Relaxed crystal structures

Nb4Rh5As5 (I-4), relaxed in r2SCAN:
{"group": "I-4", "cell": {"a": 9.31, "c": 5.961}, "sites": [["Nb", "8g", 0.2008, 0.4009, -0.0019], ["Rh", "2c", 0, 0.5, 0.25], ["Rh", "8g", 0.2108, 0.8937, 0.2636], ["As", "2b", 0, 0, 0.5], ["As", "8g", 0.2102, 0.4065, 0.4967]]}
